Relaxed structures from a DFT study of Be on Al's site in Al2O3 (R-3c)

They can include metastable forms and reference structures, such as a clean host or a free molecule. Learned potentials proposed many of the starting structures, and made any amorphous part.

A periodic cell (Al75BeO114, charge +1, net moment 2 μB), relaxed in HSE06:
190
Lattice="4.7529 10.9763 -4.3267 7.1293 -9.6043 -4.3267 -11.8822 -1.372 -4.3267" pbc="T T T"
O -0.726 -1.484 -11.902
O 1.654 0.115 -11.898
O -0.923 1.37 -11.9
Al 0 -0.004 -11.062
Al -0.003 -2.748 -10.579
Al -2.37 1.377 -10.586
Al 2.371 1.372 -10.572
O -1.648 -5.382 -9.73
O -3.833 -4.119 -9.732
O 0.919 -4.122 -9.737
O -1.654 -2.857 -9.73
O 3.102 -2.857 -9.739
O -4.049 -1.271 -9.705
O 0.722 -1.262 -9.743
O 5.479 -1.262 -9.732
O -1.466 -0.003 -9.738
O 3.295 0.002 -9.732
O -4.032 1.284 -9.749
O 0.722 1.261 -9.738
O 5.483 1.259 -9.73
O -1.653 2.86 -9.737
O 3.103 2.855 -9.734
O -3.831 4.136 -9.74
O 0.921 4.113 -9.731
O -1.645 5.381 -9.733
Al -4.755 -5.49 -8.892
Al -0.001 -5.486 -8.888
Al -2.367 -1.379 -8.877
Al 2.369 -1.376 -8.901
Al 7.131 -1.376 -8.9
Al -0.004 2.743 -8.898
Al 4.751 2.746 -8.899
Al -4.755 2.787 -8.901
Al -2.375 6.854 -8.89
Al -4.701 0.102 -8.466
Al -4.753 -8.232 -8.412
Al -2.382 -4.118 -8.406
Al 2.373 -4.119 -8.413
Al -0.009 -0.002 -8.421
Al 4.75 -0.005 -8.405
Al 9.509 -0.002 -8.413
Al -2.372 4.12 -8.416
Al 2.376 4.119 -8.409
Al -4.759 8.228 -8.412
O -5.53 -1.409 -7.757
O -0.91 -9.607 -7.568
O -3.099 -8.343 -7.574
O -5.481 -6.747 -7.571
O -0.734 -6.747 -7.569
O -3.303 -5.486 -7.564
O 1.451 -5.492 -7.574
O -5.489 -4.218 -7.56
O -0.732 -4.23 -7.568
O 4.025 -4.235 -7.58
O -3.112 -2.635 -7.557
O 1.64 -2.636 -7.578
O 6.402 -2.636 -7.58
O -0.927 -1.373 -7.571
O 3.827 -1.375 -7.578
O 8.584 -1.369 -7.563
O -3.097 -0.097 -7.583
O 1.637 -0.12 -7.59
O 6.402 -0.113 -7.573
O -5.488 1.476 -7.56
O -0.728 1.486 -7.577
O 4.025 1.486 -7.575
O 8.771 1.476 -7.562
O -3.303 2.745 -7.578
O 1.463 2.742 -7.565
O 6.204 2.75 -7.578
O -5.483 4.002 -7.568
O -0.725 4.005 -7.572
O 4.022 4.004 -7.562
O 8.778 4.004 -7.575
O -7.858 5.601 -7.568
O -3.104 5.603 -7.573
O 1.651 5.603 -7.569
O -5.671 6.858 -7.574
O -0.923 6.86 -7.565
O -3.102 8.132 -7.572
Al 2.372 1.348 -6.769
Al 7.112 1.378 -6.762
Al -7.134 -6.855 -6.736
Al -2.381 -6.858 -6.724
Al 2.377 -6.86 -6.732
Al -4.76 -2.773 -6.678
Al 4.747 -2.753 -6.742
Al -0.006 -2.747 -6.727
Al 9.509 -2.746 -6.724
Al -7.107 1.383 -6.675
Al -2.371 1.376 -6.73
Al -4.753 5.49 -6.729
Al 0.004 5.488 -6.727
Al 4.759 5.494 -6.728
Al -2.379 9.602 -6.694
Al 2.366 -1.388 -6.261
Al 7.128 -1.392 -6.267
Al -0.008 2.751 -6.258
Al 4.757 2.752 -6.259
Al 7.13 6.887 -6.261
Al 2.379 -9.606 -6.247
Al -4.755 -5.498 -6.248
Al -0.001 -5.484 -6.244
Al 4.752 -5.488 -6.25
Al -2.381 -1.377 -6.249
Al -9.507 2.743 -6.245
Al -4.74 2.75 -6.247
Al -2.376 6.855 -6.246
Al 2.383 6.861 -6.245
Be -7.133 -1.4 -5.461
O 3.103 -8.123 -5.411
O 0.919 -6.862 -5.412
O 5.676 -6.861 -5.41
O -1.651 -5.599 -5.404
O 3.103 -5.602 -5.411
O 7.86 -5.603 -5.405
O -8.756 -3.984 -5.419
O -4.042 -4.005 -5.392
O 0.727 -4.003 -5.406
O 5.483 -4.005 -5.41
O 3.296 -2.758 -5.438
O -6.227 -2.696 -5.378
O -1.459 -2.743 -5.404
O -8.709 -1.456 -5.389
O -4.039 -1.483 -5.421
O 0.723 -1.484 -5.41
O 5.49 -1.49 -5.437
O -6.422 0.027 -5.434
O -1.661 0.108 -5.41
O 3.075 0.119 -5.447
O -8.573 1.355 -5.42
O -3.838 1.368 -5.412
O 0.895 1.365 -5.424
O 5.662 1.375 -5.412
O -6.393 2.607 -5.393
O -1.654 2.631 -5.412
O 3.116 2.626 -5.38
O -4.025 4.228 -5.41
O 0.733 4.224 -5.408
O 5.481 4.231 -5.406
O -1.452 5.484 -5.41
O 3.301 5.487 -5.4
O 0.733 6.748 -5.407
O 5.485 6.754 -5.408
O 3.11 8.347 -5.407
O 0.922 9.602 -5.408
Al 4.754 -8.232 -4.574
Al -2.372 -4.114 -4.561
Al 2.38 -4.112 -4.571
Al -9.512 0.003 -4.56
Al -4.747 -0.002 -4.569
Al -0.026 -0.019 -4.569
Al 4.715 -0.048 -4.605
Al -2.377 4.115 -4.566
Al 4.763 8.241 -4.573
Al 2.375 4.132 -4.55
Al 2.378 -6.851 -4.091
Al -4.747 -2.748 -4.055
Al 0.016 -2.746 -4.077
Al 4.749 -2.74 -4.096
Al -7.136 1.381 -4.052
Al -2.378 1.372 -4.084
Al 2.264 1.378 -4.15
Al -0.002 5.484 -4.086
Al 4.749 5.493 -4.082
O 4.024 -1.235 -3.358
O 4.013 1.383 -3.432
O 3.835 -4.111 -3.251
O -5.483 1.252 -3.252
O 1.637 2.857 -3.251
O 1.65 -5.371 -3.248
O -0.918 -4.114 -3.24
O -3.1 -2.851 -3.241
O 1.668 -2.838 -3.245
O -5.489 -1.261 -3.242
O -0.718 -1.26 -3.242
O -3.3 -0.005 -3.249
O 1.475 0.012 -3.24
O -0.724 1.255 -3.249
O -3.106 2.851 -3.246
O -0.923 4.114 -3.246
O 3.838 4.11 -3.229
O 1.65 5.376 -3.241
Al -2.369 -1.369 -2.399
Al 2.477 -1.333 -2.424
Al -0.008 2.743 -2.4
Al 0.016 -0.007 -1.919
O 0.951 -1.357 -1.077
O -1.645 -0.112 -1.082
O 0.733 1.483 -1.082

A periodic cell (Al75BeO114, net moment 1 μB), relaxed in HSE06:
190
Lattice="4.7529 10.9763 -4.3267 7.1293 -9.6043 -4.3267 -11.8822 -1.372 -4.3267" pbc="T T T"
O -0.728 -1.485 -11.897
O 1.649 0.113 -11.891
O -0.923 1.37 -11.9
Al 0 -0.004 -11.057
Al -0.003 -2.749 -10.577
Al -2.369 1.377 -10.587
Al 2.372 1.373 -10.574
O -4.021 1.289 -9.751
O -1.65 -5.38 -9.733
O -3.833 -4.115 -9.731
O 0.917 -4.125 -9.738
O -1.652 -2.856 -9.728
O 3.1 -2.859 -9.736
O -4.036 -1.268 -9.708
O 0.722 -1.263 -9.738
O 5.478 -1.262 -9.73
O -1.463 -0.002 -9.736
O 3.294 0.001 -9.731
O 0.721 1.261 -9.737
O 5.482 1.26 -9.729
O -1.65 2.861 -9.739
O 3.102 2.857 -9.736
O -3.832 4.132 -9.74
O 0.92 4.117 -9.735
O -1.647 5.383 -9.735
Al -4.751 -5.49 -8.894
Al 0 -5.5 -8.898
Al -2.365 -1.377 -8.875
Al 2.37 -1.374 -8.894
Al 7.129 -1.372 -8.893
Al -0.002 2.745 -8.893
Al 4.751 2.749 -8.893
Al -4.758 2.781 -8.898
Al -2.377 6.862 -8.895
Al -4.704 0.099 -8.476
Al -4.75 -8.233 -8.416
Al -2.377 -4.118 -8.408
Al 2.373 -4.118 -8.414
Al -0.003 0.003 -8.415
Al 4.746 0 -8.402
Al 9.507 -0.002 -8.41
Al -2.376 4.12 -8.415
Al 2.376 4.118 -8.41
Al -4.757 8.23 -8.414
O -5.519 -1.408 -7.741
O -0.913 -9.605 -7.563
O -3.103 -8.344 -7.57
O -0.731 -6.75 -7.572
O -5.48 -6.749 -7.573
O -3.299 -5.488 -7.567
O 1.453 -5.492 -7.576
O -5.48 -4.224 -7.559
O -0.729 -4.229 -7.57
O 4.026 -4.234 -7.58
O -3.109 -2.636 -7.554
O 1.64 -2.634 -7.579
O 6.399 -2.634 -7.574
O -0.924 -1.372 -7.569
O 3.828 -1.375 -7.58
O 8.582 -1.368 -7.561
O -3.095 -0.096 -7.582
O 1.641 -0.112 -7.582
O 6.403 -0.113 -7.576
O -5.479 1.474 -7.565
O -0.731 1.487 -7.575
O 4.024 1.489 -7.578
O 8.77 1.478 -7.563
O -3.303 2.747 -7.577
O 1.449 2.745 -7.58
O 6.206 2.755 -7.583
O -5.486 4.001 -7.571
O -0.73 4.008 -7.573
O 4.026 4.011 -7.576
O 8.78 4.004 -7.578
O -7.86 5.601 -7.568
O -3.105 5.601 -7.572
O 1.649 5.604 -7.57
O -5.673 6.857 -7.57
O -0.923 6.861 -7.568
O -3.102 8.124 -7.563
Al -7.15 1.281 -6.75
Al 7.102 1.381 -6.758
Al -7.134 -6.856 -6.737
Al -2.376 -6.861 -6.728
Al 2.376 -6.862 -6.735
Al -4.758 -2.775 -6.673
Al -0.001 -2.746 -6.725
Al 4.745 -2.745 -6.733
Al 9.503 -2.747 -6.726
Al -2.374 1.379 -6.729
Al 2.372 1.371 -6.736
Al -4.754 5.484 -6.729
Al 0 5.487 -6.727
Al 4.757 5.491 -6.729
Al -2.38 9.605 -6.7
Al -4.755 -5.498 -6.251
Al -0.001 -5.486 -6.251
Al 4.755 -5.489 -6.253
Al 2.375 -1.374 -6.253
Al 7.115 -1.382 -6.252
Al -9.494 2.736 -6.256
Al 0 2.746 -6.251
Al 7.129 6.884 -6.261
Al 2.377 -9.606 -6.246
Al -2.376 -1.37 -6.245
Al -4.767 2.734 -6.249
Al 4.744 2.743 -6.243
Al -2.38 6.859 -6.247
Al 2.38 6.862 -6.244
Be -7.155 -1.383 -5.557
O 3.106 -8.123 -5.411
O 0.921 -6.861 -5.416
O 5.677 -6.861 -5.41
O -1.652 -5.597 -5.408
O 3.104 -5.603 -5.414
O 7.863 -5.602 -5.408
O -8.763 -3.997 -5.41
O -4.041 -4.005 -5.391
O 0.726 -4.004 -5.408
O 5.486 -4.005 -5.411
O 3.293 -2.766 -5.447
O -6.23 -2.687 -5.386
O -1.458 -2.742 -5.404
O -8.725 -1.481 -5.362
O -4.033 -1.483 -5.415
O 0.727 -1.484 -5.408
O 5.484 -1.473 -5.414
O -6.414 0.028 -5.404
O -1.649 0.111 -5.406
O 3.084 0.117 -5.44
O -8.582 1.354 -5.41
O -3.836 1.366 -5.411
O 0.912 1.376 -5.411
O 5.687 1.378 -5.425
O -6.405 2.599 -5.404
O -1.653 2.632 -5.412
O 3.082 2.652 -5.442
O -4.031 4.221 -5.412
O 0.724 4.232 -5.41
O 5.479 4.231 -5.408
O -1.457 5.488 -5.409
O 3.298 5.492 -5.405
O 0.728 6.752 -5.408
O 5.483 6.751 -5.408
O 3.108 8.346 -5.405
O 0.924 9.604 -5.405
Al 4.755 -8.232 -4.574
Al -2.371 -4.113 -4.56
Al 2.381 -4.111 -4.572
Al -9.507 -0.001 -4.562
Al -4.752 -0.002 -4.565
Al 0.007 0.002 -4.563
Al -2.381 4.115 -4.569
Al 2.376 4.117 -4.568
Al 4.763 8.237 -4.571
Al 4.689 -0.001 -4.504
Al 2.377 -6.852 -4.093
Al -4.751 -2.742 -4.055
Al 0.016 -2.739 -4.076
Al 4.752 -2.741 -4.097
Al -7.133 1.374 -4.088
Al -2.373 1.369 -4.086
Al 2.382 1.382 -4.099
Al -0.001 5.486 -4.085
Al 4.741 5.483 -4.079
O 4.03 1.3 -3.354
O 3.835 -4.123 -3.256
O 4.023 -1.297 -3.337
O 1.648 -5.373 -3.249
O -0.919 -4.112 -3.242
O -3.101 -2.85 -3.24
O 1.664 -2.845 -3.243
O -5.482 -1.264 -3.23
O -0.719 -1.259 -3.24
O -3.297 -0.005 -3.246
O 1.472 0.009 -3.237
O -5.482 1.253 -3.249
O -0.725 1.258 -3.244
O -3.105 2.85 -3.248
O 1.645 2.86 -3.25
O -0.922 4.113 -3.246
O 3.832 4.107 -3.24
O 1.647 5.379 -3.245
Al -2.367 -1.367 -2.398
Al 2.48 -1.333 -2.425
Al 0.003 2.742 -2.406
Al 0.023 -0.01 -1.923
O 0.943 -1.364 -1.072
O -1.643 -0.112 -1.08
O 0.733 1.481 -1.079

A periodic cell (Al75BeO114, charge -1), relaxed in HSE06:
190
Lattice="4.7529 10.9763 -4.3267 7.1293 -9.6043 -4.3267 -11.8822 -1.372 -4.3267" pbc="T T T"
O -0.73 -1.485 -11.899
O 1.648 0.11 -11.892
O -0.924 1.372 -11.897
Al -0.003 -0.002 -11.049
Al -0.005 -2.745 -10.576
Al -2.377 1.373 -10.574
Al 2.376 1.372 -10.562
O -1.65 -5.377 -9.732
O -3.834 -4.116 -9.734
O 0.917 -4.119 -9.738
O -1.652 -2.856 -9.733
O 3.098 -2.859 -9.742
O -4.028 -1.262 -9.732
O 0.724 -1.265 -9.74
O 5.485 -1.261 -9.74
O -1.459 -0.004 -9.74
O 3.3 -0.002 -9.742
O -4.026 1.261 -9.735
O 0.724 1.259 -9.742
O 5.486 1.26 -9.74
O -1.65 2.863 -9.742
O 3.104 2.86 -9.742
O -3.833 4.12 -9.738
O 0.918 4.121 -9.74
O -1.65 5.382 -9.738
Al -4.754 -5.488 -8.894
Al -0.002 -5.488 -8.892
Al -2.378 -1.367 -8.89
Al 2.373 -1.366 -8.889
Al 7.125 -1.375 -8.89
Al -4.757 2.745 -8.898
Al 0.006 2.744 -8.889
Al 4.749 2.739 -8.889
Al -2.377 6.861 -8.892
Al -4.754 -8.232 -8.412
Al -2.377 -4.113 -8.413
Al 2.377 -4.116 -8.416
Al -4.772 -0.008 -8.415
Al 0.012 0.008 -8.399
Al 4.739 0.007 -8.399
Al 9.503 -0.002 -8.413
Al -2.378 4.115 -8.416
Al 2.377 4.102 -8.399
Al -4.753 8.232 -8.412
O -0.92 -9.603 -7.566
O -3.106 -8.343 -7.566
O -5.481 -6.746 -7.573
O -0.727 -6.746 -7.57
O -3.298 -5.486 -7.573
O 1.457 -5.489 -7.574
O -5.481 -4.224 -7.572
O -0.728 -4.224 -7.571
O 4.029 -4.236 -7.577
O -3.107 -2.631 -7.57
O 1.645 -2.643 -7.574
O 6.407 -2.639 -7.571
O -5.694 -1.363 -7.563
O -0.923 -1.369 -7.57
O 3.841 -1.402 -7.609
O 8.584 -1.375 -7.57
O -3.114 -0.113 -7.571
O 1.652 -0.12 -7.584
O 6.4 -0.114 -7.57
O -5.49 1.482 -7.572
O -0.76 1.491 -7.609
O 4.031 1.491 -7.584
O 8.775 1.483 -7.571
O -3.307 2.745 -7.576
O 1.445 2.746 -7.584
O 6.218 2.747 -7.574
O -5.488 4.005 -7.574
O -0.736 4.012 -7.574
O 4.046 4.029 -7.609
O 8.777 4.007 -7.574
O -7.861 5.598 -7.572
O -3.106 5.599 -7.574
O 1.651 5.6 -7.57
O -5.676 6.859 -7.573
O -0.919 6.859 -7.571
O -3.103 8.119 -7.57
Al -7.13 -6.856 -6.732
Al -2.377 -6.857 -6.723
Al 2.379 -6.862 -6.732
Al 9.5 -2.753 -6.733
Al -4.759 -2.735 -6.733
Al 0.003 -2.739 -6.726
Al 4.753 -2.745 -6.734
Al -7.139 1.367 -6.732
Al -2.378 1.372 -6.734
Al 7.123 1.373 -6.726
Al -4.757 5.486 -6.732
Al 0.002 5.483 -6.726
Al 4.753 5.49 -6.734
Al -2.374 9.604 -6.723
Al 2.376 1.372 -6.572
Al 4.757 -5.491 -6.254
Al -7.133 -1.371 -6.253
Al 2.382 -1.368 -6.264
Al -9.505 2.742 -6.253
Al -4.759 2.742 -6.254
Al 0 2.737 -6.264
Al 4.746 2.748 -6.264
Al 7.129 6.866 -6.254
Al 2.379 -9.607 -6.25
Al -4.753 -5.483 -6.25
Al 0 -5.488 -6.247
Al -2.371 -1.363 -6.242
Al 7.118 -1.371 -6.242
Al -2.377 6.86 -6.247
Al 2.38 6.851 -6.242
O 3.13 0.053 -5.487
O 0.856 1.378 -5.487
O 3.141 2.685 -5.487
O 3.108 -8.122 -5.411
O 0.927 -6.863 -5.416
O 5.674 -6.861 -5.406
O -1.651 -5.595 -5.413
O 3.107 -5.601 -5.411
O 7.857 -5.601 -5.404
O -8.778 -4.003 -5.406
O -4.024 -4.002 -5.407
O 0.727 -4.004 -5.408
O 5.484 -4.008 -5.412
O 3.3 -2.757 -5.419
O -6.209 -2.743 -5.406
O -1.456 -2.741 -5.406
O -8.776 -1.483 -5.391
O -4.025 -1.482 -5.407
O 0.733 -1.483 -5.401
O 5.475 -1.481 -5.403
O -6.404 0.112 -5.404
O -1.644 0.115 -5.403
O -8.587 1.374 -5.391
O -3.837 1.37 -5.412
O 5.67 1.377 -5.401
O -6.404 2.632 -5.406
O -1.662 2.637 -5.419
O -4.029 4.226 -5.411
O 0.724 4.222 -5.401
O 5.491 4.237 -5.419
O -1.456 5.488 -5.408
O 3.298 5.482 -5.403
O 0.73 6.747 -5.406
O 5.481 6.754 -5.412
O 3.105 8.343 -5.407
O 0.922 9.602 -5.407
Al 4.753 -8.233 -4.565
Al -2.372 -4.117 -4.563
Al 2.379 -4.113 -4.571
Al -4.753 0.001 -4.567
Al 4.663 0.035 -4.583
Al 0.074 0.06 -4.583
Al 2.39 4.021 -4.583
Al -2.376 4.112 -4.571
Al 4.753 8.232 -4.567
Al -9.506 0 -4.544
Al 2.375 -6.859 -4.09
Al -4.75 -2.745 -4.086
Al 0.001 -2.724 -4.088
Al 4.752 -2.728 -4.095
Al -7.13 1.372 -4.085
Al -2.363 1.364 -4.095
Al 0.016 5.477 -4.088
Al 4.739 5.48 -4.095
Be 2.376 1.372 -3.516
O 1.654 -5.369 -3.25
O -0.919 -4.107 -3.245
O 3.835 -4.11 -3.248
O -3.102 -2.854 -3.244
O 1.651 -2.846 -3.245
O -5.479 -1.261 -3.246
O 4.018 -1.26 -3.239
O -0.71 -1.247 -3.237
O -3.295 -0.002 -3.245
O 1.486 0.052 -3.209
O -5.479 1.26 -3.247
O -0.725 1.267 -3.239
O 3.964 1.261 -3.209
O -3.102 2.85 -3.248
O 1.678 2.803 -3.209
O -0.915 4.11 -3.245
O 3.835 4.11 -3.239
O 1.65 5.355 -3.237
Al -2.366 -1.372 -2.406
Al 2.376 -1.362 -2.406
Al 0.009 2.739 -2.406
Al 0.001 0.002 -1.926
O 0.922 -1.371 -1.078
O -1.649 -0.112 -1.079
O 0.726 1.482 -1.065

A periodic cell (Al75BeO114, charge +1, net moment 2 μB), relaxed in DD-r2SCAN (32.2% exact exchange):
190
Lattice="4.7188 10.8976 -4.2966 7.0782 -9.5354 -4.2966 -11.797 -1.3622 -4.2966" pbc="T T T"
O -0.719 -1.473 -11.818
O 1.644 0.114 -11.815
O -0.912 1.362 -11.817
Al 0.002 -0.003 -10.983
Al -0.002 -2.727 -10.505
Al -2.351 1.368 -10.514
Al 2.355 1.362 -10.498
O -1.633 -5.345 -9.662
O -3.804 -4.088 -9.664
O 0.913 -4.092 -9.668
O -1.641 -2.836 -9.662
O 3.082 -2.834 -9.669
O 0.718 -1.253 -9.674
O 5.441 -1.254 -9.661
O -1.454 -0.001 -9.67
O 3.272 0.002 -9.662
O -4.003 1.278 -9.683
O 0.719 1.252 -9.671
O 5.445 1.251 -9.66
O -1.639 2.839 -9.669
O 3.083 2.833 -9.666
O -3.804 4.106 -9.67
O 0.915 4.083 -9.664
O -1.632 5.343 -9.664
O -4.016 -1.249 -9.645
Al -4.719 -5.449 -8.829
Al 0 -5.444 -8.823
Al -2.355 -1.367 -8.823
Al 2.353 -1.365 -8.837
Al 7.082 -1.366 -8.834
Al -0.003 2.722 -8.834
Al 4.719 2.726 -8.832
Al -4.721 2.767 -8.837
Al -2.357 6.803 -8.825
Al -4.718 -8.172 -8.354
Al 2.358 -4.088 -8.353
Al -0.009 -0.002 -8.363
Al 9.443 -0.002 -8.355
Al -4.663 0.1 -8.416
Al -2.355 4.09 -8.357
Al 2.36 4.089 -8.351
Al -4.723 8.169 -8.354
Al -2.364 -4.087 -8.349
Al 4.717 -0.005 -8.345
O -5.499 -1.396 -7.67
O -0.9 -9.539 -7.514
O -3.075 -8.282 -7.52
O -5.441 -6.699 -7.517
O -0.727 -6.699 -7.514
O 1.443 -5.452 -7.519
O -3.277 -5.446 -7.511
O -5.447 -4.187 -7.504
O -0.727 -4.198 -7.515
O 3.997 -4.202 -7.524
O -3.097 -2.616 -7.506
O 1.628 -2.617 -7.524
O 6.358 -2.616 -7.523
O -0.922 -1.364 -7.519
O 3.803 -1.364 -7.521
O 8.525 -1.359 -7.511
O -3.077 -0.095 -7.529
O 1.626 -0.117 -7.535
O 6.356 -0.111 -7.519
O -5.447 1.462 -7.507
O -0.725 1.475 -7.525
O 3.996 1.474 -7.52
O 8.712 1.469 -7.515
O -3.278 2.725 -7.524
O 1.449 2.723 -7.516
O 6.161 2.727 -7.519
O -5.443 3.972 -7.513
O -0.721 3.978 -7.519
O 3.994 3.975 -7.51
O 8.716 3.977 -7.522
O -7.8 5.559 -7.515
O -3.082 5.562 -7.519
O 1.64 5.561 -7.514
O -5.629 6.809 -7.52
O -0.915 6.81 -7.509
O -3.079 8.075 -7.519
Al -7.082 -6.806 -6.687
Al -2.362 -6.808 -6.675
Al 2.362 -6.81 -6.681
Al -0.007 -2.727 -6.679
Al 4.717 -2.733 -6.691
Al 9.442 -2.727 -6.677
Al 2.354 1.346 -6.721
Al -2.354 1.365 -6.682
Al 7.069 1.364 -6.712
Al 0.005 5.448 -6.677
Al -4.718 5.452 -6.68
Al 4.726 5.453 -6.68
Al -4.719 -2.766 -6.614
Al -7.047 1.383 -6.616
Al -2.361 9.533 -6.643
Al 2.364 -9.537 -6.201
Al -4.72 -5.463 -6.204
Al 0.001 -5.445 -6.199
Al 4.719 -5.448 -6.205
Al -2.364 -1.367 -6.209
Al 2.348 -1.378 -6.219
Al 7.085 -1.374 -6.22
Al -9.437 2.723 -6.204
Al -4.702 2.732 -6.203
Al -0.01 2.732 -6.216
Al 4.717 2.729 -6.211
Al -2.358 6.806 -6.201
Al 2.367 6.811 -6.2
Al 7.079 6.837 -6.216
O 3.082 -8.065 -5.371
O 0.913 -6.813 -5.372
O 5.636 -6.811 -5.371
O -1.637 -5.559 -5.365
O 3.083 -5.561 -5.372
O 7.806 -5.561 -5.367
O -8.692 -3.956 -5.379
O 0.723 -3.974 -5.367
O 5.446 -3.976 -5.37
O -1.45 -2.724 -5.367
O 3.274 -2.737 -5.399
O -4.008 -1.475 -5.379
O 0.718 -1.473 -5.372
O 5.46 -1.475 -5.389
O -8.647 -1.442 -5.354
Be -7.079 -1.392 -5.414
O -6.37 0.028 -5.395
O -1.649 0.106 -5.372
O 3.05 0.119 -5.405
O -8.508 1.347 -5.379
O -3.81 1.359 -5.373
O 0.882 1.354 -5.388
O 5.612 1.361 -5.358
O -6.342 2.591 -5.351
O -1.642 2.613 -5.373
O -3.994 4.198 -5.371
O 0.727 4.193 -5.37
O 5.441 4.198 -5.366
O -1.442 5.446 -5.369
O 3.278 5.448 -5.362
O 0.729 6.7 -5.368
O 5.448 6.705 -5.369
O 3.09 8.286 -5.369
O 0.916 9.534 -5.369
O -4.01 -3.982 -5.349
O -6.179 -2.681 -5.336
O 3.083 2.605 -5.348
Al 4.669 -0.059 -4.575
Al 4.721 -8.173 -4.54
Al -2.352 -4.086 -4.525
Al 2.364 -4.082 -4.538
Al -9.443 0.005 -4.526
Al -4.71 -0.002 -4.533
Al -0.027 -0.019 -4.536
Al -2.358 4.087 -4.531
Al 2.359 4.098 -4.524
Al 4.731 8.182 -4.539
Al 2.361 -6.804 -4.06
Al 4.716 -2.722 -4.062
Al -2.36 1.363 -4.055
Al 2.241 1.374 -4.13
Al 0 5.445 -4.056
Al 4.715 5.452 -4.053
Al -4.711 -2.729 -4.019
Al 0.016 -2.726 -4.049
Al -7.083 1.372 -4.018
O 3.987 1.364 -3.384
O 3.993 -1.231 -3.333
O 1.638 -5.334 -3.223
O -0.909 -4.085 -3.217
O 3.809 -4.083 -3.227
O -3.076 -2.831 -3.216
O 1.656 -2.818 -3.221
O -5.45 -1.253 -3.217
O -0.712 -1.251 -3.219
O -3.274 -0.005 -3.225
O 1.467 0.015 -3.219
O -5.442 1.244 -3.227
O -0.719 1.247 -3.225
O -3.083 2.831 -3.222
O 1.625 2.835 -3.227
O -0.914 4.085 -3.221
O 3.815 4.075 -3.207
O 1.641 5.336 -3.219
Al -2.35 -1.359 -2.38
Al 2.459 -1.324 -2.407
Al -0.007 2.724 -2.381
Al 0.018 -0.006 -1.907
O 0.945 -1.347 -1.069
O -1.63 -0.11 -1.075
O 0.73 1.472 -1.074
